Relaxed structures: P63/mmc Ti3Al(10-10) on P63/mmc BN(0001)

3 cells of Ti3Al(10-10) on 15 of BN(0001), with [1-213] along [1-210]; the film is strained by +2.0% and +0.2% in the plane and −0.8% along its normal. The learned potential PET-MAD placed the film on the substrate, for up to three pairs of terminations. DFT then relaxed up to 6 Å on each side of the interface, with the rest of the substrate held and the rest of the film rigid, and the same atoms of each slab alone.

The interface (18 Al, 90 B, 90 N and 54 Ti atoms), relaxed in r2SCAN+rVV10:
252
Lattice="-3.7534 -6.5011 0 8.758 -6.5011 0 0 0 44.8" pbc="T T F"
B 5.021 -11.557 6.518
N 2.519 -10.113 6.518
N 5.021 -10.113 6.518
B 1.268 -9.39 6.518
B 3.77 -9.39 6.518
B 6.272 -9.39 6.518
N -1.235 -7.946 6.518
N 1.268 -7.946 6.518
N 3.77 -7.946 6.518
N 6.272 -7.946 6.518
B -2.486 -7.223 6.518
B 0.017 -7.223 6.518
B 2.519 -7.223 6.518
B 5.021 -7.223 6.518
B 7.524 -7.223 6.518
N -2.486 -5.779 6.518
N 0.017 -5.778 6.518
N 2.519 -5.779 6.518
N 5.021 -5.779 6.518
N 7.523 -5.779 6.518
B -1.234 -5.056 6.518
B 1.268 -5.056 6.518
B 3.77 -5.056 6.518
B 6.272 -5.056 6.518
N -1.235 -3.611 6.518
N 1.268 -3.611 6.518
N 3.77 -3.611 6.518
B 0.017 -2.889 6.518
B 2.519 -2.889 6.518
N 0.016 -1.444 6.518
N 4.995 -11.567 9.841
B 2.493 -10.122 9.841
B 4.995 -10.122 9.841
N 1.241 -9.4 9.841
N 3.744 -9.4 9.841
N 6.246 -9.4 9.841
B -1.261 -7.955 9.841
B 1.242 -7.955 9.841
B 3.744 -7.955 9.841
B 6.246 -7.955 9.841
N -2.512 -7.233 9.841
N -0.01 -7.233 9.841
N 2.492 -7.233 9.841
N 4.995 -7.233 9.841
N 7.497 -7.233 9.841
B -2.512 -5.788 9.841
B -0.01 -5.788 9.841
B 2.493 -5.788 9.841
B 4.995 -5.788 9.841
B 7.497 -5.788 9.841
N -1.261 -5.066 9.841
N 1.241 -5.066 9.841
N 3.744 -5.066 9.841
N 6.246 -5.066 9.841
B -1.261 -3.621 9.841
B 1.242 -3.621 9.841
B 3.744 -3.621 9.841
N -0.01 -2.898 9.841
N 2.492 -2.898 9.841
B -0.01 -1.454 9.841
B 5.005 -11.558 13.209
N 2.502 -10.113 13.209
N 5.005 -10.113 13.209
B 1.251 -9.39 13.209
B 3.753 -9.39 13.209
B 6.256 -9.39 13.209
N -1.251 -7.946 13.209
N 1.251 -7.946 13.209
N 3.753 -7.946 13.209
N 6.256 -7.946 13.209
B -2.502 -7.223 13.209
B 0 -7.223 13.209
B 2.502 -7.223 13.209
B 5.005 -7.223 13.209
B 7.507 -7.223 13.209
N -2.502 -5.779 13.209
N 0 -5.779 13.209
N 2.502 -5.779 13.209
N 5.005 -5.779 13.209
N 7.507 -5.779 13.209
B -1.251 -5.056 13.209
B 1.251 -5.056 13.209
B 3.753 -5.056 13.209
B 6.256 -5.056 13.209
N -1.251 -3.612 13.209
N 1.251 -3.612 13.209
N 3.753 -3.612 13.209
B 0 -2.889 13.209
B 2.502 -2.889 13.209
N 0 -1.445 13.209
N 5.005 -11.558 16.445
B 2.502 -10.113 16.445
B 5.005 -10.113 16.445
N 1.251 -9.39 16.445
N 3.753 -9.39 16.445
N 6.256 -9.39 16.445
B -1.251 -7.946 16.445
B 1.251 -7.946 16.445
B 3.753 -7.946 16.445
B 6.256 -7.946 16.445
N -2.502 -7.223 16.445
N 0 -7.223 16.445
N 2.502 -7.223 16.445
N 5.005 -7.223 16.445
N 7.507 -7.223 16.445
B -2.502 -5.779 16.445
B 0 -5.779 16.445
B 2.502 -5.779 16.445
B 5.005 -5.779 16.445
B 7.507 -5.779 16.445
N -1.251 -5.056 16.445
N 1.251 -5.056 16.445
N 3.753 -5.056 16.445
N 6.256 -5.056 16.445
B -1.251 -3.612 16.445
B 1.251 -3.612 16.445
B 3.753 -3.612 16.445
N 0 -2.889 16.445
N 2.502 -2.889 16.445
B 0 -1.445 16.445
B 4.983 -11.6 19.733
N 2.48 -10.158 19.707
N 4.981 -10.154 19.733
B 1.229 -9.432 19.711
B 3.731 -9.432 19.718
B 6.236 -9.436 19.742
N -1.272 -7.989 19.729
N 1.227 -7.987 19.724
N 3.734 -7.988 19.721
N 6.235 -7.99 19.728
B -2.523 -7.266 19.733
B -0.023 -7.263 19.736
B 2.48 -7.269 19.729
B 4.985 -7.267 19.726
B 7.486 -7.268 19.727
N -2.526 -5.823 19.736
N 2.482 -5.823 19.738
N 4.982 -5.822 19.717
N 7.485 -5.823 19.718
B 1.229 -5.101 19.746
B 3.73 -5.099 19.716
B 6.234 -5.101 19.708
N 1.228 -3.657 19.736
N 3.731 -3.655 19.708
B -0.021 -2.933 19.745
B 2.478 -2.933 19.726
N -0.021 -1.488 19.737
N -0.023 -5.819 19.755
B -1.275 -5.1 19.756
N -1.271 -3.656 19.756
N 2.498 -2.969 22.75
N 5.031 -11.609 22.841
B 2.489 -10.161 22.835
N 1.25 -9.438 22.752
B -1.237 -8.024 22.834
N 5.004 -7.286 22.811
B 5.035 -5.85 22.844
B 3.758 -3.656 22.835
N -2.472 -7.274 22.899
N 7.528 -7.287 22.908
B 7.549 -5.842 22.87
N 6.282 -5.112 22.886
B 0.025 -1.504 22.907
B 5.011 -10.173 23.042
N 3.739 -9.454 22.979
B 1.251 -8.012 22.996
B 3.755 -7.996 22.953
N 2.5 -7.276 22.99
B -2.465 -5.808 22.996
N 3.799 -5.108 22.988
B 6.257 -7.987 23.056
N -0.017 -7.307 23.088
B 2.526 -5.827 23.069
B 1.275 -3.667 23.096
N 1.285 -5.125 23.202
N 0.032 -2.915 23.191
N 6.227 -9.425 23.27
N -1.253 -5.116 23.304
B 0.01 -5.844 23.454
B -1.238 -3.645 23.626
Ti -0.955 -7.34 25.303
Ti 3.297 -10.503 25.378
Ti 1.635 -6.221 25.4
Ti 4.355 -5.117 25.401
Ti -0.136 -2.025 25.385
Ti 6.018 -9.428 25.511
Ti -0.665 -4.682 25.996
Al 5.447 -12.212 26.184
Al 3.827 -7.845 26.222
Al 2.149 -3.532 26.19
Ti 1.114 -8.98 26.264
Ti 6.558 -6.779 26.29
Ti 4.598 -10.044 27.824
Al 0.276 -6.764 27.776
Ti 3.027 -5.68 27.794
Al 5.708 -4.616 27.818
Al -1.37 -2.48 27.817
Ti 1.338 -1.358 27.76
Ti 2.413 -8.422 28.621
Ti 5.231 -7.311 28.619
Ti 7.844 -6.292 28.629
Ti -1.883 -5.144 28.584
Ti 0.758 -4.103 28.554
Ti 3.548 -2.962 28.61
Ti 3.272 -10.599 30.305
Ti 6.049 -9.483 30.304
Ti -1.041 -7.316 30.304
Ti 1.604 -6.265 30.305
Ti 4.38 -5.149 30.304
Ti -0.064 -1.93 30.305
Al 1.114 -8.96 31.089
Ti 3.825 -7.874 31.099
Al 6.536 -6.793 31.089
Ti -3.265 -5.707 31.099
Al -0.554 -4.626 31.089
Ti 2.157 -3.54 31.099
Al 4.661 -10.041 32.739
Ti 0.282 -6.79 32.73
Al 2.993 -5.707 32.739
Ti 5.704 -4.623 32.73
Ti -1.386 -2.456 32.73
Al 1.325 -1.373 32.739
Ti 2.499 -8.405 33.525
Ti 5.146 -7.348 33.523
Ti 7.921 -6.238 33.525
Ti -1.944 -5.181 33.523
Ti 0.831 -4.071 33.525
Ti 3.478 -3.014 33.523
Ti 3.336 -10.563 35.239
Ti 5.99 -9.514 35.242
Ti -1.099 -7.347 35.242
Ti 1.668 -6.229 35.239
Ti 4.322 -5.18 35.242
Ti 0 -1.895 35.239
Ti 1.119 -8.957 36.042
Al 3.827 -7.872 35.972
Ti 6.54 -6.79 36.042
Al -3.263 -5.705 35.972
Ti -0.55 -4.623 36.042
Al 2.158 -3.538 35.972
Ti 4.664 -10.041 37.608
Ti 2.996 -5.707 37.608
Ti 1.328 -1.372 37.608
Al 0.286 -6.791 37.705
Al 5.708 -4.624 37.705
Al -1.382 -2.457 37.705
Ti 2.532 -8.397 38.33
Ti 5.126 -7.351 38.327
Ti 7.954 -6.23 38.33
Ti -1.963 -5.184 38.327
Ti 0.864 -4.063 38.33
Ti 3.458 -3.017 38.327

The strained slab of P63/mmc Ti3Al(10-10) alone (18 Al and 54 Ti atoms), relaxed in r2SCAN+rVV10:
72
Lattice="-3.7534 -6.5011 0 8.758 -6.5011 0 0 0 25.92" pbc="T T F"
Ti 3.196 -10.718 6.528
Ti 6.066 -9.6 6.528
Ti -1.024 -7.433 6.528
Ti 1.529 -6.383 6.528
Ti 4.397 -5.266 6.529
Ti -0.14 -2.049 6.528
Al 3.797 -7.992 7.147
Al -3.293 -5.824 7.147
Al 2.129 -3.658 7.148
Ti 1.086 -9.075 7.279
Ti 6.508 -6.908 7.279
Ti -0.582 -4.741 7.279
Ti 4.631 -10.159 8.809
Ti 2.962 -5.824 8.81
Ti 1.295 -1.49 8.81
Al 0.252 -6.908 8.883
Al 5.674 -4.741 8.883
Al -1.416 -2.574 8.883
Ti 2.4 -8.555 9.645
Ti 5.193 -7.429 9.644
Ti 7.821 -6.387 9.645
Ti -1.897 -5.261 9.644
Ti 0.732 -4.22 9.645
Ti 3.525 -3.095 9.644
Ti 3.243 -10.716 11.353
Ti 6.02 -9.6 11.351
Ti -1.07 -7.433 11.351
Ti 1.575 -6.382 11.353
Ti 4.351 -5.266 11.351
Ti -0.093 -2.048 11.353
Al 1.085 -9.077 12.137
Ti 3.796 -7.991 12.147
Al 6.507 -6.91 12.137
Ti -3.294 -5.824 12.147
Al -0.583 -4.743 12.137
Ti 2.128 -3.657 12.147
Al 4.632 -10.158 13.787
Ti 0.253 -6.907 13.777
Al 2.964 -5.824 13.787
Ti 5.675 -4.74 13.777
Ti -1.415 -2.573 13.777
Al 1.296 -1.49 13.787
Ti 2.47 -8.522 14.572
Ti 5.117 -7.465 14.57
Ti 7.892 -6.355 14.572
Ti -1.973 -5.298 14.57
Ti 0.802 -4.188 14.572
Ti 3.449 -3.131 14.57
Ti 3.307 -10.68 16.286
Ti 5.961 -9.631 16.29
Ti -1.129 -7.464 16.29
Ti 1.639 -6.346 16.286
Ti 4.293 -5.297 16.29
Ti -0.029 -2.012 16.286
Al 3.798 -7.99 17.019
Al -3.292 -5.823 17.019
Al 2.129 -3.656 17.019
Ti 1.089 -9.075 17.09
Ti 6.511 -6.908 17.09
Ti -0.579 -4.741 17.09
Ti 4.635 -10.158 18.656
Ti 2.967 -5.824 18.656
Ti 1.299 -1.49 18.656
Al 0.257 -6.908 18.753
Al 5.679 -4.741 18.753
Al -1.411 -2.574 18.753
Ti 2.503 -8.515 19.377
Ti 5.097 -7.469 19.375
Ti 7.925 -6.348 19.377
Ti -1.992 -5.302 19.375
Ti 0.835 -4.181 19.377
Ti 3.429 -3.135 19.375

The interface (18 Al, 90 B, 90 N and 54 Ti atoms), relaxed in r2SCAN+rVV10:
252
Lattice="-3.7534 -6.5011 0 8.758 -6.5011 0 0 0 48" pbc="T T F"
B 5.021 -11.557 7.39
N 2.519 -10.113 7.389
N 5.021 -10.113 7.389
B 1.268 -9.39 7.39
B 3.77 -9.39 7.39
B 6.272 -9.39 7.39
N -1.235 -7.946 7.389
N 1.268 -7.946 7.389
N 3.77 -7.946 7.389
N 6.272 -7.946 7.389
B -2.486 -7.223 7.39
B 0.017 -7.223 7.39
B 2.519 -7.223 7.39
B 5.021 -7.223 7.39
B 7.524 -7.223 7.39
N -2.486 -5.779 7.389
N 0.017 -5.778 7.389
N 2.519 -5.779 7.389
N 5.021 -5.779 7.389
N 7.523 -5.779 7.389
B -1.234 -5.056 7.39
B 1.268 -5.056 7.39
B 3.77 -5.056 7.39
B 6.272 -5.056 7.39
N -1.235 -3.611 7.389
N 1.268 -3.611 7.389
N 3.77 -3.611 7.389
B 0.017 -2.889 7.39
B 2.519 -2.889 7.39
N 0.016 -1.444 7.389
N 4.995 -11.567 10.712
B 2.493 -10.122 10.713
B 4.995 -10.122 10.713
N 1.241 -9.4 10.712
N 3.744 -9.4 10.712
N 6.246 -9.4 10.712
B -1.261 -7.955 10.713
B 1.242 -7.955 10.713
B 3.744 -7.955 10.713
B 6.246 -7.955 10.713
N -2.512 -7.233 10.712
N -0.01 -7.233 10.712
N 2.492 -7.233 10.712
N 4.995 -7.233 10.712
N 7.497 -7.233 10.712
B -2.512 -5.788 10.713
B -0.01 -5.788 10.713
B 2.493 -5.788 10.713
B 4.995 -5.788 10.713
B 7.497 -5.788 10.713
N -1.261 -5.066 10.712
N 1.241 -5.066 10.712
N 3.744 -5.066 10.712
N 6.246 -5.066 10.712
B -1.261 -3.621 10.713
B 1.242 -3.621 10.713
B 3.744 -3.621 10.713
N -0.01 -2.898 10.712
N 2.492 -2.898 10.712
B -0.01 -1.454 10.713
B 5.005 -11.558 14.081
N 2.502 -10.113 14.081
N 5.005 -10.113 14.081
B 1.251 -9.39 14.081
B 3.753 -9.39 14.081
B 6.256 -9.39 14.081
N -1.251 -7.946 14.081
N 1.251 -7.946 14.081
N 3.753 -7.946 14.081
N 6.256 -7.946 14.081
B -2.502 -7.223 14.081
B 0 -7.223 14.081
B 2.502 -7.223 14.081
B 5.005 -7.223 14.081
B 7.507 -7.223 14.081
N -2.502 -5.779 14.081
N 0 -5.779 14.081
N 2.502 -5.779 14.081
N 5.005 -5.779 14.081
N 7.507 -5.779 14.081
B -1.251 -5.056 14.081
B 1.251 -5.056 14.081
B 3.753 -5.056 14.081
B 6.256 -5.056 14.081
N -1.251 -3.612 14.081
N 1.251 -3.612 14.081
N 3.753 -3.612 14.081
B 0 -2.889 14.081
B 2.502 -2.889 14.081
N 0 -1.445 14.081
N 5.005 -11.558 17.317
B 2.502 -10.113 17.317
B 5.005 -10.113 17.317
N 1.251 -9.39 17.317
N 3.753 -9.39 17.317
N 6.256 -9.39 17.317
B -1.251 -7.946 17.317
B 1.251 -7.946 17.317
B 3.753 -7.946 17.317
B 6.256 -7.946 17.317
N -2.502 -7.223 17.317
N 0 -7.223 17.317
N 2.502 -7.223 17.317
N 5.005 -7.223 17.317
N 7.507 -7.223 17.317
B -2.502 -5.779 17.317
B 0 -5.779 17.317
B 2.502 -5.779 17.317
B 5.005 -5.779 17.317
B 7.507 -5.779 17.317
N -1.251 -5.056 17.317
N 1.251 -5.056 17.317
N 3.753 -5.056 17.317
N 6.256 -5.056 17.317
B -1.251 -3.612 17.317
B 1.251 -3.612 17.317
B 3.753 -3.612 17.317
N 0 -2.889 17.317
N 2.502 -2.889 17.317
B 0 -1.445 17.317
B 5.009 -11.607 20.579
N 2.505 -10.161 20.576
N 5.008 -10.162 20.582
B 1.255 -9.438 20.576
B 3.757 -9.439 20.579
B 6.259 -9.439 20.58
N -1.245 -7.994 20.578
N 1.259 -7.993 20.578
N 3.76 -7.994 20.578
N 6.263 -7.994 20.581
B -2.495 -7.27 20.577
B 0.007 -7.273 20.576
B 2.51 -7.271 20.578
B 5.011 -7.272 20.58
B 7.514 -7.272 20.578
N -2.496 -5.825 20.577
N 0.005 -5.829 20.578
N 2.507 -5.826 20.576
N 5.01 -5.827 20.58
N 7.511 -5.828 20.576
B -1.245 -5.104 20.58
B 1.256 -5.105 20.578
B 3.759 -5.105 20.575
B 6.261 -5.104 20.577
N -1.248 -3.659 20.583
N 1.255 -3.66 20.575
N 3.758 -3.661 20.576
B 0.004 -2.937 20.579
B 2.506 -2.938 20.576
N 0.008 -1.492 20.575
N 5.013 -11.66 23.803
B 2.51 -10.217 23.809
N 1.261 -9.494 23.812
N 3.76 -9.496 23.808
B -1.251 -8.055 23.823
B 3.759 -8.054 23.832
N -2.496 -7.329 23.79
N 2.511 -7.327 23.803
N 7.513 -7.329 23.814
B -2.497 -5.885 23.823
B 2.506 -5.883 23.835
B 5.015 -5.888 23.812
B 7.517 -5.885 23.805
N -1.245 -5.161 23.84
N 1.256 -5.164 23.803
N 6.263 -5.163 23.799
B 1.259 -3.721 23.806
B 3.764 -3.712 23.84
N 0.01 -2.994 23.798
N 2.51 -2.997 23.808
B 0.005 -1.549 23.809
B 5.005 -10.219 23.884
B 1.265 -8.052 23.851
B 6.267 -8.045 23.908
N 0.003 -7.333 23.912
N 5.013 -7.331 23.85
B 0.007 -5.881 23.858
N 3.765 -5.161 23.859
B -1.234 -3.719 23.881
N 6.267 -9.5 24.013
Ti 6.406 -9.932 27.023
Ti -0.634 -7.772 27.072
Ti 4.726 -5.634 27.086
Al 3.704 -11.051 27.193
Al 2.037 -6.72 27.195
Al 0.364 -2.38 27.184
Ti 1.512 -9.414 27.941
Ti 4.237 -8.356 27.946
Ti 6.939 -7.251 27.942
Ti -2.847 -6.183 27.945
Ti -0.155 -5.075 27.934
Ti 2.563 -4.019 27.945
Ti 5.062 -10.529 29.625
Ti 0.683 -7.251 29.629
Ti 3.387 -6.197 29.633
Ti 6.106 -5.083 29.629
Ti -0.991 -2.921 29.623
Ti 1.717 -1.864 29.625
Al 2.87 -8.894 30.377
Ti 5.581 -7.809 30.425
Al 8.292 -6.725 30.374
Ti -1.515 -5.647 30.425
Al 1.198 -4.557 30.374
Ti 3.907 -3.477 30.423
Ti 3.706 -11.06 32.038
Al 6.417 -9.977 32.048
Al -0.673 -7.81 32.048
Ti 2.038 -6.726 32.038
Al 4.749 -5.643 32.048
Ti 0.37 -2.392 32.038
Ti 1.48 -9.451 32.832
Ti 4.255 -8.341 32.834
Ti 6.902 -7.284 32.832
Ti -2.835 -6.174 32.834
Ti -0.188 -5.117 32.832
Ti 2.587 -4.007 32.834
Ti 5.094 -10.503 34.543
Ti 0.649 -7.284 34.544
Ti 3.426 -6.169 34.543
Ti 6.071 -5.117 34.544
Ti -1.019 -2.95 34.544
Ti 1.757 -1.835 34.543
Ti 2.87 -8.894 35.338
Al 5.581 -7.813 35.328
Ti 8.291 -6.727 35.338
Al -1.509 -5.646 35.328
Ti 1.202 -4.56 35.338
Al 3.913 -3.479 35.328
Al 3.705 -11.059 36.959
Ti 6.419 -9.976 36.975
Ti -0.671 -7.809 36.975
Al 2.037 -6.725 36.959
Ti 4.75 -5.642 36.975
Al 0.368 -2.391 36.959
Ti 1.526 -9.423 37.768
Ti 4.212 -8.368 37.761
Ti 6.947 -7.256 37.768
Ti -2.878 -6.201 37.761
Ti -0.142 -5.089 37.768
Ti 2.543 -4.034 37.761
Ti 5.038 -10.54 39.415
Ti 0.729 -7.236 39.42
Ti 3.37 -6.206 39.415
Ti 6.15 -5.069 39.42
Ti -0.94 -2.902 39.42
Ti 1.701 -1.871 39.415
Al 2.876 -8.891 40.217
Ti 5.586 -7.811 40.189
Al 8.298 -6.724 40.217
Ti -1.503 -5.643 40.189
Al 1.208 -4.557 40.217
Ti 3.918 -3.476 40.189

The strained slab of P63/mmc Ti3Al(10-10) alone (18 Al and 54 Ti atoms), relaxed in r2SCAN+rVV10:
72
Lattice="-3.7534 -6.5011 0 8.758 -6.5011 0 0 0 26.88" pbc="T T F"
Al 3.713 -11.15 6.896
Ti 6.426 -10.065 6.884
Ti -0.664 -7.899 6.884
Al 2.045 -6.816 6.896
Ti 4.757 -5.732 6.884
Al 0.377 -2.482 6.896
Ti 1.53 -9.506 7.702
Ti 4.229 -8.459 7.703
Ti 6.952 -7.339 7.702
Ti -2.861 -6.292 7.703
Ti -0.138 -5.172 7.702
Ti 2.561 -4.125 7.703
Ti 5.052 -10.63 9.379
Ti 0.707 -7.335 9.38
Ti 3.384 -6.296 9.379
Ti 6.128 -5.168 9.38
Ti -0.962 -3.001 9.379
Ti 1.716 -1.962 9.379
Al 2.879 -8.983 10.135
Al 8.3 -6.816 10.135
Al 1.211 -4.649 10.135
Ti 5.588 -7.9 10.168
Ti -1.501 -5.733 10.168
Ti 3.921 -3.566 10.168
Ti 3.715 -11.149 11.793
Al 6.426 -10.066 11.802
Al -0.663 -7.899 11.802
Ti 2.047 -6.814 11.793
Al 4.758 -5.731 11.802
Ti 0.379 -2.48 11.793
Ti 1.489 -9.54 12.586
Ti 4.264 -8.43 12.588
Ti 6.911 -7.372 12.586
Ti -2.825 -6.262 12.588
Ti -0.179 -5.205 12.586
Ti 2.596 -4.095 12.588
Ti 5.103 -10.591 14.297
Ti 0.658 -7.373 14.298
Ti 3.435 -6.257 14.297
Ti 6.08 -5.206 14.298
Ti -1.01 -3.039 14.298
Ti 1.767 -1.923 14.297
Ti 2.879 -8.982 15.092
Al 5.59 -7.901 15.082
Ti 8.301 -6.815 15.092
Al -1.5 -5.734 15.082
Ti 1.211 -4.648 15.092
Al 3.922 -3.567 15.082
Al 3.714 -11.148 16.713
Ti 6.428 -10.065 16.73
Ti -0.662 -7.898 16.73
Al 2.046 -6.814 16.713
Ti 4.76 -5.731 16.73
Al 0.378 -2.48 16.713
Ti 1.535 -9.512 17.523
Ti 4.221 -8.457 17.516
Ti 6.957 -7.345 17.523
Ti -2.869 -6.29 17.516
Ti -0.133 -5.178 17.523
Ti 2.553 -4.123 17.516
Ti 5.047 -10.628 19.169
Ti 0.738 -7.325 19.174
Ti 3.379 -6.294 19.169
Ti 6.16 -5.158 19.174
Ti -0.93 -2.991 19.174
Ti 1.711 -1.96 19.169
Ti 5.596 -7.899 19.944
Ti -1.494 -5.732 19.944
Ti 3.928 -3.565 19.944
Al 2.885 -8.98 19.971
Al 8.307 -6.813 19.971
Al 1.217 -4.646 19.971
